Relaxed crystal structures

NiSb (P63/mmc), relaxed in r2SCAN:
{"group": "P6_3/mmc", "cell": {"a": 3.931, "c": 5.12}, "sites": [["Ni", "2a", 0, 0, 0], ["Sb", "2c", "1/3", "2/3", 0.25]]}

SrNiGe (P63/mmc), relaxed in r2SCAN:
{"group": "P6_3/mmc", "cell": {"a": 4.069, "c": 9.332}, "sites": [["Sr", "2a", 0, 0, 0], ["Ni", "2c", "1/3", "2/3", 0.25], ["Ge", "2d", "1/3", "2/3", 0.75]]}

Ni2Bi2Sb (P63/mmc), relaxed in r2SCAN:
{"group": "P6_3/mmc", "cell": {"a": 3.879, "c": 16.652}, "sites": [["Ni", "4e", 0, 0, 0.1738], ["Sb", "2c", "1/3", "2/3", 0.25], ["Bi", "4f", "2/3", "1/3", 0.0857]]}

HgNi2SbTe2 (P63/mmc), relaxed in r2SCAN:
{"group": "P6_3/mmc", "cell": {"a": 3.858, "c": 22.74}, "sites": [["Hg", "2a", 0, 0, 0], ["Ni", "4e", 0, 0, 0.1919], ["Sb", "2c", "1/3", "2/3", 0.25], ["Te", "4f", "2/3", "1/3", 0.1365]]}

TlNi2SbTe2 (P63/mmc), relaxed in r2SCAN:
{"group": "P6_3/mmc", "cell": {"a": 3.968, "c": 20.494}, "sites": [["Tl", "2a", 0, 0, 0], ["Ni", "4e", 0, 0, 0.1864], ["Sb", "2c", "1/3", "2/3", 0.25], ["Te", "4f", "2/3", "1/3", 0.1276]]}

Ni2HgBi2Sb (P63/mmc), no spin, relaxed in r2SCAN:
{"group": "P6_3/mmc", "cell": {"a": 3.835, "c": 22.13}, "sites": [["Hg", "2a", 0, 0, 0], ["Ni", "4e", 0, 0, 0.192], ["Sb", "2c", "1/3", "2/3", 0.25], ["Bi", "4f", "2/3", "1/3", 0.1241]]}

KNi2SbTe2 (P63/mmc), relaxed in r2SCAN:
{"group": "P6_3/mmc", "cell": {"a": 4.009, "c": 20.333}, "sites": [["K", "2a", 0, 0, 0], ["Ni", "4e", 0, 0, 0.1864], ["Sb", "2c", "1/3", "2/3", 0.25], ["Te", "4f", "2/3", "1/3", 0.1279]]}

Ni2TlBi2Sb (P63/mmc), no spin, relaxed in r2SCAN:
{"group": "P6_3/mmc", "cell": {"a": 3.908, "c": 21.569}, "sites": [["Tl", "2a", 0, 0, 0], ["Ni", "4e", 0, 0, 0.1911], ["Sb", "2c", "1/3", "2/3", 0.25], ["Bi", "4f", "2/3", "1/3", 0.1251]]}

TlNi2SbTe2 (P63/mmc), no spin, relaxed in r2SCAN:
{"group": "P6_3/mmc", "cell": {"a": 3.94, "c": 20.842}, "sites": [["Tl", "2a", 0, 0, 0], ["Ni", "4f", "1/3", "2/3", 0.1873], ["Sb", "2b", 0, 0, 0.25], ["Te", "4f", "2/3", "1/3", 0.1282]]}

TlNi2SbTe2 (P63/mmc), relaxed in r2SCAN:
{"group": "P6_3/mmc", "cell": {"a": 3.94, "c": 20.842}, "sites": [["Tl", "2a", 0, 0, 0], ["Ni", "4f", "1/3", "2/3", 0.1873], ["Sb", "2b", 0, 0, 0.25], ["Te", "4f", "2/3", "1/3", 0.1282]]}
